Relaxed crystal structures

Ti2O(PO4)2 (I4/m), relaxed in r2SCAN:
{"group": "I4/m", "cell": {"a": 6.021, "c": 12.572}, "sites": [["Ti", "4e", 0, 0, 0.1418], ["P", "4d", 0, 0.5, 0.25], ["O", "2a", 0, 0, 0], ["O", "16i", 0.0585, 0.3021, 0.1788]]}

Ti2O(PO4)2 (I4/mmm), relaxed in r2SCAN:
{"group": "I4/mmm", "cell": {"a": 6.17, "c": 12.518}, "sites": [["Ti", "4e", 0, 0, 0.1423], ["P", "4d", 0, 0.5, 0.25], ["O", "2a", 0, 0, 0], ["O", "16n", 0, 0.3002, 0.1778]]}

Zr2O(PO4)2 (I4/m), relaxed in r2SCAN:
{"group": "I4/m", "cell": {"a": 6.338, "c": 13.455}, "sites": [["Zr", "4e", 0, 0, 0.1436], ["P", "4d", 0, 0.5, 0.25], ["O", "2a", 0, 0, 0], ["O", "16i", 0.0447, 0.3087, 0.1837]]}

Hf2O(PO4)2 (I4/m), relaxed in r2SCAN:
{"group": "I4/m", "cell": {"a": 6.301, "c": 13.359}, "sites": [["Hf", "4e", 0, 0, 0.1435], ["P", "4d", 0, 0.5, 0.25], ["O", "2a", 0, 0, 0], ["O", "16i", 0.0453, 0.3078, 0.1833]]}
